Relaxed structures: Fm-3m Al(100) on Pm-3n Nb3Sn(100)

17 cells of Al(100) on 5 of Nb3Sn(100), with [053] along [012]; the film is strained by +2.0% and +2.0% in the plane and −1.9% along its normal. The learned potential PET-MAD placed the film on the substrate, for up to three pairs of terminations. DFT then relaxed up to 6 Å on each side of the interface, with the rest of the substrate held and the rest of the film rigid, and the same atoms of each slab alone.

The interface (Al102Nb75Sn25), relaxed in r2SCAN+rVV10:
202
Lattice="5.2912 10.5823 0 -10.5823 5.2912 0 0 0 38.4" pbc="T T F"
Sn -2.651 2.638 7.593
Sn -7.942 7.929 7.593
Sn -2.651 7.929 7.593
Sn 2.641 7.929 7.593
Sn -2.651 13.221 7.593
Nb -9.339 5.28 7.893
Nb -6.545 5.284 7.902
Nb -4.048 5.28 7.893
Nb -1.253 5.284 7.902
Nb 1.244 5.28 7.893
Nb -6.545 10.575 7.902
Nb -4.048 10.572 7.893
Nb -1.253 10.575 7.902
Nb 1.244 10.572 7.893
Nb 4.038 10.575 7.902
Nb -0.005 2.642 8.922
Nb -5.296 7.933 8.922
Nb -0.005 7.933 8.922
Nb -5.296 13.224 8.922
Nb -0.005 13.224 8.922
Nb -7.939 3.971 10.288
Nb -2.648 3.971 10.288
Nb -7.938 6.607 10.293
Nb -2.647 6.607 10.293
Nb 2.644 6.607 10.293
Nb -7.939 9.263 10.288
Nb -2.648 9.263 10.288
Nb 2.643 9.263 10.288
Nb -2.647 11.899 10.293
Nb 2.644 11.899 10.293
Sn -5.291 5.288 10.437
Sn 0 5.288 10.437
Sn -5.291 10.58 10.437
Sn 0 10.58 10.437
Sn -5.291 15.871 10.437
Nb -0.003 2.642 11.644
Nb -5.294 7.933 11.644
Nb -0.003 7.934 11.644
Nb -5.294 13.225 11.644
Nb -0.003 13.225 11.644
Sn -2.646 2.646 12.979
Nb -9.26 5.291 12.979
Nb -6.614 5.291 12.979
Nb -3.968 5.291 12.979
Nb -1.323 5.291 12.979
Nb 1.323 5.291 12.979
Sn -7.937 7.937 12.979
Sn -2.646 7.937 12.979
Sn 2.646 7.937 12.979
Nb -6.614 10.582 12.979
Nb -3.968 10.582 12.979
Nb -1.323 10.582 12.979
Nb 1.323 10.582 12.979
Nb 3.968 10.582 12.979
Sn -2.646 13.228 12.979
Nb 0 2.641 14.315
Nb -5.295 7.933 14.305
Nb 0.003 7.937 14.306
Nb -5.291 13.23 14.314
Nb 0 13.226 14.322
Nb -7.921 3.966 15.613
Nb -2.631 3.958 15.612
Sn -5.301 5.283 15.643
Sn 0.002 5.288 15.634
Nb -7.964 6.611 15.607
Nb -2.67 6.588 15.562
Nb 2.628 6.613 15.608
Nb -7.921 9.257 15.608
Nb -2.622 9.283 15.562
Nb 2.672 9.26 15.607
Sn -5.295 10.582 15.633
Sn 0.009 10.588 15.642
Sn 5.291 10.581 15.648
Nb -2.661 11.912 15.61
Nb 2.629 11.905 15.614
Nb -5.321 7.924 17.027
Nb 0.028 7.947 17.028
Nb -5.292 2.644 17.081
Nb -0.006 2.647 17.056
Nb -5.287 13.224 17.055
Sn -2.647 7.934 18.004
Sn -2.65 2.63 18.145
Sn -7.963 7.93 18.14
Sn 2.669 7.941 18.139
Sn -2.643 13.24 18.142
Nb -9.263 5.274 18.313
Nb -6.621 5.271 18.333
Nb -3.989 5.278 18.279
Nb -1.312 5.271 18.271
Nb 1.325 5.301 18.304
Nb -6.617 10.568 18.304
Nb -3.981 10.598 18.268
Nb -1.303 10.592 18.277
Nb 1.328 10.599 18.332
Nb 3.97 10.596 18.313
Nb -5.31 7.938 19.785
Nb 0.016 7.931 19.791
Nb -0.021 2.667 19.912
Nb -5.274 13.201 19.911
Nb -0.003 13.227 20.008
Al -2.617 6.613 20.345
Al -2.672 9.257 20.34
Al -2.616 4.028 20.483
Al -8.02 6.541 20.535
Al 2.726 9.328 20.535
Al -2.679 11.842 20.478
Al 2.603 6.608 20.563
Al -7.896 9.26 20.566
Al -2.626 1.36 20.657
Al -5.307 10.591 20.749
Al -2.671 14.508 20.654
Al 0.02 5.275 20.751
Al -5.206 5.374 20.804
Al -0.085 10.495 20.8
Al 5.289 10.581 20.752
Al -4.006 7.921 22.216
Al -1.294 7.961 22.227
Al -1.18 3.2 22.628
Al -4.076 3.367 22.599
Al -6.501 7.35 22.569
Al -9.189 7.929 22.573
Al 3.898 7.929 22.568
Al 1.212 8.495 22.562
Al -1.218 12.495 22.592
Al -4.114 12.664 22.624
Al -2.746 5.676 22.833
Al -2.569 10.202 22.826
Al -6.481 4.566 22.975
Al -9.151 5.063 22.976
Al 2.634 5.29 22.968
Al 3.845 10.791 22.975
Al 1.177 11.29 22.978
Al -0.066 5.816 23.248
Al -5.249 10.047 23.247
Al -2.503 2.013 24.815
Al -4.616 5.442 24.821
Al -0.698 10.407 24.815
Al -2.804 13.841 24.816
Al 0.271 1.413 24.867
Al 0.954 4.105 24.939
Al -7.473 6.109 24.929
Al 1.586 7.016 24.931
Al -1.254 7.624 24.911
Al -4.064 8.225 24.904
Al -6.903 8.838 24.926
Al 2.16 9.744 24.928
Al -6.268 11.751 24.941
Al -0.009 13.217 24.923
Al -5.581 14.441 24.868
Al -1.821 4.734 25.04
Al -3.493 11.119 25.042
Al -0.789 3.103 26.857
Al -3.59 3.725 26.857
Al -6.391 4.347 26.857
Al -9.193 4.97 26.857
Al 2.635 5.281 26.857
Al -0.166 5.904 26.857
Al -2.968 6.526 26.857
Al -5.769 7.149 26.857
Al -8.57 7.771 26.857
Al 3.257 8.082 26.857
Al 0.456 8.705 26.857
Al -2.345 9.327 26.857
Al -5.146 9.95 26.857
Al 3.88 10.884 26.857
Al 1.079 11.506 26.857
Al -1.723 12.129 26.857
Al -4.524 12.751 26.857
Al 0.3 1.391 28.837
Al -2.501 2.013 28.837
Al 0.923 4.192 28.837
Al -1.878 4.814 28.837
Al -4.68 5.437 28.837
Al -7.481 6.059 28.837
Al 1.545 6.993 28.837
Al -1.256 7.616 28.837
Al -4.057 8.238 28.837
Al -6.858 8.861 28.837
Al 2.168 9.794 28.837
Al -0.633 10.417 28.837
Al -3.435 11.039 28.837
Al -6.236 11.662 28.837
Al -0.011 13.218 28.837
Al -2.812 13.841 28.837
Al -5.614 14.463 28.837
Al -0.79 3.1 30.835
Al -3.591 3.723 30.835
Al -6.393 4.345 30.835
Al -9.194 4.968 30.835
Al 2.634 5.279 30.835
Al -0.168 5.901 30.835
Al -2.969 6.524 30.835
Al -5.77 7.146 30.835
Al -8.571 7.769 30.835
Al 3.256 8.08 30.835
Al 0.455 8.703 30.835
Al -2.346 9.325 30.835
Al -5.148 9.948 30.835
Al 3.878 10.881 30.835
Al 1.077 11.504 30.835
Al -1.724 12.126 30.835
Al -4.525 12.749 30.835

The strained slab of Fm-3m Al(100) alone (Al102), relaxed in r2SCAN+rVV10:
102
Lattice="5.2912 10.5823 0 -10.5823 5.2912 0 0 0 23.04" pbc="T T F"
Al 0.302 1.389 6.501
Al -2.5 2.011 6.501
Al 0.924 4.19 6.501
Al -1.877 4.812 6.501
Al -4.678 5.435 6.501
Al -7.479 6.057 6.501
Al 1.547 6.991 6.501
Al -1.255 7.614 6.501
Al -4.056 8.236 6.501
Al -6.857 8.858 6.501
Al 2.169 9.792 6.501
Al -0.632 10.415 6.501
Al -3.433 11.037 6.501
Al -6.234 11.66 6.501
Al -0.009 13.216 6.501
Al -2.811 13.838 6.501
Al -5.612 14.461 6.501
Al -0.788 3.101 8.522
Al -3.589 3.723 8.522
Al -6.39 4.346 8.522
Al -9.191 4.968 8.522
Al 2.636 5.279 8.523
Al -0.165 5.902 8.522
Al -2.967 6.524 8.522
Al -5.768 7.147 8.522
Al -8.569 7.769 8.522
Al 3.258 8.081 8.523
Al 0.457 8.703 8.523
Al -2.344 9.326 8.522
Al -5.145 9.948 8.522
Al 3.881 10.882 8.522
Al 1.08 11.505 8.523
Al -1.722 12.127 8.522
Al -4.523 12.749 8.522
Al 0.302 1.39 10.53
Al -2.5 2.012 10.53
Al 0.924 4.191 10.53
Al -1.877 4.813 10.53
Al -4.678 5.436 10.53
Al -7.48 6.058 10.53
Al 1.547 6.992 10.53
Al -1.255 7.615 10.53
Al -4.056 8.237 10.53
Al -6.857 8.86 10.53
Al 2.169 9.793 10.53
Al -0.632 10.416 10.53
Al -3.434 11.038 10.53
Al -6.235 11.661 10.53
Al -0.01 13.217 10.53
Al -2.811 13.84 10.53
Al -5.612 14.462 10.53
Al -0.788 3.102 12.513
Al -3.589 3.725 12.513
Al -6.39 4.347 12.513
Al -9.191 4.97 12.513
Al 2.636 5.281 12.513
Al -0.165 5.904 12.513
Al -2.966 6.526 12.513
Al -5.768 7.148 12.513
Al -8.569 7.771 12.513
Al 3.259 8.082 12.513
Al 0.457 8.705 12.513
Al -2.344 9.327 12.513
Al -5.145 9.95 12.513
Al 3.881 10.883 12.513
Al 1.08 11.506 12.513
Al -1.722 12.128 12.513
Al -4.523 12.751 12.513
Al 0.301 1.391 14.493
Al -2.5 2.013 14.493
Al 0.924 4.192 14.493
Al -1.877 4.814 14.493
Al -4.678 5.437 14.493
Al -7.48 6.059 14.493
Al 1.546 6.993 14.493
Al -1.255 7.615 14.493
Al -4.056 8.238 14.493
Al -6.857 8.86 14.493
Al 2.169 9.794 14.493
Al -0.632 10.417 14.493
Al -3.433 11.039 14.493
Al -6.235 11.662 14.493
Al -0.01 13.218 14.493
Al -2.811 13.84 14.493
Al -5.612 14.463 14.493
Al -0.789 3.1 16.492
Al -3.59 3.723 16.492
Al -6.391 4.345 16.492
Al -9.193 4.968 16.492
Al 2.635 5.279 16.492
Al -0.167 5.901 16.492
Al -2.968 6.524 16.492
Al -5.769 7.146 16.492
Al -8.57 7.769 16.492
Al 3.257 8.08 16.492
Al 0.456 8.702 16.492
Al -2.345 9.325 16.492
Al -5.146 9.947 16.492
Al 3.88 10.881 16.492
Al 1.079 11.504 16.492
Al -1.723 12.126 16.492
Al -4.524 12.749 16.492

The interface (Al102Nb75Sn25), relaxed in r2SCAN+rVV10:
202
Lattice="5.2912 10.5823 0 -10.5823 5.2912 0 0 0 38.4" pbc="T T F"
Nb -0.02 2.636 7.258
Nb -5.311 7.927 7.258
Nb -0.02 7.927 7.258
Nb -5.311 13.218 7.258
Nb -0.02 13.218 7.258
Sn -5.293 5.283 8.244
Sn -0.002 5.283 8.244
Sn -5.293 10.574 8.244
Sn -0.002 10.574 8.244
Sn -5.293 15.865 8.244
Nb -2.649 1.393 8.528
Nb -2.647 3.886 8.516
Nb -7.94 6.684 8.528
Nb -2.649 6.684 8.528
Nb 2.643 6.684 8.528
Nb -7.938 9.177 8.516
Nb -2.647 9.177 8.516
Nb 2.644 9.177 8.516
Nb -2.649 11.975 8.528
Nb -2.647 14.468 8.516
Nb 0.001 2.639 9.695
Nb -5.29 7.93 9.695
Nb 0.001 7.93 9.695
Nb -5.29 13.221 9.695
Nb 0.001 13.221 9.695
Nb -9.259 5.288 11.02
Nb -6.614 5.29 11.02
Nb -3.968 5.288 11.02
Nb -1.322 5.29 11.02
Nb 1.323 5.288 11.02
Nb -6.614 10.581 11.02
Nb -3.968 10.58 11.02
Nb -1.322 10.581 11.02
Nb 1.323 10.58 11.02
Nb 3.969 10.581 11.02
Sn -2.643 2.644 11.136
Sn -7.935 7.935 11.136
Sn -2.643 7.935 11.136
Sn 2.648 7.935 11.136
Sn -2.643 13.226 11.136
Nb -5.291 2.646 12.388
Nb 0 2.646 12.388
Nb -5.291 7.937 12.388
Nb 0 7.937 12.388
Nb -5.291 13.228 12.388
Sn 0 0 13.711
Nb -2.646 1.323 13.711
Nb -7.937 3.968 13.711
Nb -2.646 3.968 13.711
Sn -5.291 5.291 13.711
Sn 0 5.291 13.711
Nb -7.937 6.614 13.711
Nb -2.646 6.614 13.711
Nb 2.646 6.614 13.711
Nb -7.937 9.259 13.711
Nb -2.646 9.259 13.711
Nb 2.646 9.259 13.711
Sn -5.291 10.582 13.711
Sn 0 10.582 13.711
Nb -2.646 11.905 13.711
Nb -5.277 7.934 15.039
Nb 0.007 7.94 15.048
Nb -5.261 2.647 15.096
Nb -0.019 2.645 15.098
Nb -5.303 13.239 15.067
Nb -6.585 5.304 16.346
Nb -1.301 5.305 16.348
Nb 1.329 5.275 16.314
Sn -7.951 7.926 16.303
Sn -2.634 7.933 16.344
Sn 2.648 7.948 16.345
Nb -6.584 10.602 16.349
Nb -1.314 10.604 16.305
Nb 1.312 10.578 16.349
Nb 3.961 10.598 16.347
Sn -2.637 13.238 16.293
Sn -2.635 2.649 16.427
Nb -9.284 5.281 16.357
Nb -3.953 5.279 16.351
Nb -3.991 10.569 16.363
Nb -5.292 7.962 17.634
Nb 0.005 7.941 17.677
Nb -5.297 2.683 17.836
Nb -5.327 13.199 17.751
Nb 0.032 2.623 17.854
Sn -5.236 5.32 18.91
Sn 0.09 5.274 18.865
Nb -7.87 6.612 18.938
Nb 2.669 6.566 18.925
Nb -7.878 9.215 18.878
Nb -2.667 9.325 18.93
Sn -0.065 10.602 18.866
Sn 5.229 10.555 18.906
Nb -2.643 11.947 18.862
Nb -2.713 14.582 18.872
Sn -5.286 10.594 19.001
Nb -2.581 4.033 19.083
Nb -2.534 6.718 19.063
Nb 2.532 9.187 19.059
Nb 2.603 11.889 19.109
Al -5 8.026 20.327
Al 0.206 7.912 20.465
Al -4.574 13.024 20.636
Al -1.221 2.593 21.128
Al -4.04 2.822 21.116
Al -9.016 7.76 21.07
Al -1.559 13.582 21.057
Al -9.023 4.956 21.256
Al -1.026 5.441 21.338
Al -3.666 5.614 21.337
Al 3.731 10.353 21.342
Al 1.077 10.612 21.332
Al 2.34 5.024 21.358
Al -6.593 6.195 21.418
Al 3.01 7.667 21.392
Al -2.528 8.245 21.44
Al -2.268 10.98 21.352
Al -4.591 7.532 23.148
Al 0.037 0.863 23.203
Al 0.467 3.693 23.175
Al -5.185 4.58 23.234
Al 1.024 6.505 23.154
Al -7.289 8.286 23.217
Al -0.851 9.546 23.185
Al -0.368 12.351 23.158
Al -3.147 13.053 23.229
Al -5.778 13.825 23.157
Al -2.367 4.071 23.281
Al -3.9 10.249 23.274
Al -6.54 11.04 23.263
Al 2.487 11.94 23.274
Al 1.92 9.13 23.367
Al -7.853 5.338 23.54
Al -1.741 6.856 23.478
Al -1.155 2.42 25.227
Al -3.989 3.006 25.235
Al 2.252 4.649 25.199
Al -8.935 7.156 25.24
Al 2.914 7.381 25.239
Al -5.555 9.236 25.229
Al 3.548 10.205 25.238
Al 0.714 10.812 25.241
Al -2.09 11.377 25.196
Al -4.872 12.058 25.228
Al -6.776 3.563 25.253
Al -0.549 5.194 25.268
Al -3.41 5.813 25.259
Al -6.137 6.477 25.258
Al 0.096 8.012 25.265
Al -2.756 8.649 25.261
Al -4.295 14.844 25.271
Al -0.078 0.692 27.199
Al 0.545 3.493 27.199
Al -2.256 4.116 27.199
Al -5.058 4.738 27.199
Al -7.859 5.361 27.199
Al 1.167 6.294 27.199
Al -1.634 6.917 27.199
Al -4.435 7.539 27.199
Al -7.236 8.162 27.199
Al 1.79 9.095 27.199
Al -1.011 9.718 27.199
Al -3.813 10.341 27.199
Al -6.614 10.963 27.199
Al 2.412 11.897 27.199
Al -0.389 12.519 27.199
Al -3.19 13.142 27.199
Al -5.992 13.764 27.199
Al -1.167 2.404 29.18
Al -3.969 3.026 29.18
Al -6.77 3.649 29.18
Al 2.256 4.582 29.18
Al -0.545 5.205 29.18
Al -3.346 5.828 29.18
Al -6.147 6.45 29.18
Al -8.948 7.072 29.18
Al 2.879 7.384 29.18
Al 0.078 8.006 29.18
Al -2.724 8.629 29.18
Al -5.525 9.251 29.18
Al 3.501 10.185 29.18
Al 0.7 10.807 29.18
Al -2.101 11.43 29.18
Al -4.902 12.052 29.18
Al -4.28 14.854 29.18
Al -0.079 0.69 31.178
Al 0.543 3.491 31.178
Al -2.258 4.113 31.178
Al -5.059 4.736 31.178
Al -7.86 5.358 31.178
Al 1.166 6.292 31.178
Al -1.635 6.915 31.178
Al -4.436 7.537 31.178
Al -7.238 8.159 31.178
Al 1.788 9.093 31.178
Al -1.013 9.716 31.178
Al -3.814 10.338 31.178
Al -6.615 10.961 31.178
Al 2.411 11.894 31.178
Al -0.39 12.517 31.178
Al -3.192 13.139 31.178
Al -5.993 13.762 31.178
